Relaxed crystal structures

Ba3CoS5 (I4/mcm), relaxed in r2SCAN:
{"group": "I4/mcm", "cell": {"a": 8.458, "c": 13.52}, "sites": [["Ba", "4a", 0, 0, 0.25], ["Ba", "8h", 0.6611, 0.1611, 0], ["Co", "4b", 0, 0.5, 0.25], ["S", "4c", 0, 0, 0], ["S", "16l", 0.146, 0.646, 0.1539]]}

Rb2CoS3 (C2/m), relaxed in r2SCAN:
{"group": "C2/m", "cell": {"a": 13.358, "b": 6.811, "c": 9.664, "beta": 126.32}, "sites": [["Rb", "4i", 0.2029, 0, 0.816], ["Rb", "4i", 0.4168, 0, 0.6375], ["Co", "4i", 0.108, 0, 0.1669], ["S", "4i", 0.2879, 0, 0.2208], ["S", "4i", 0.1069, 0, 0.3864], ["S", "4g", 0, 0.2506, 0]]}

RbCoS2 (I-42d), relaxed in r2SCAN:
{"group": "I-42d", "cell": {"a": 7.019, "c": 7.805}, "sites": [["Co", "4a", 0, 0, 0], ["Rb", "4b", 0, 0, 0.5], ["S", "8d", 0.1223, 0.25, 0.125]]}
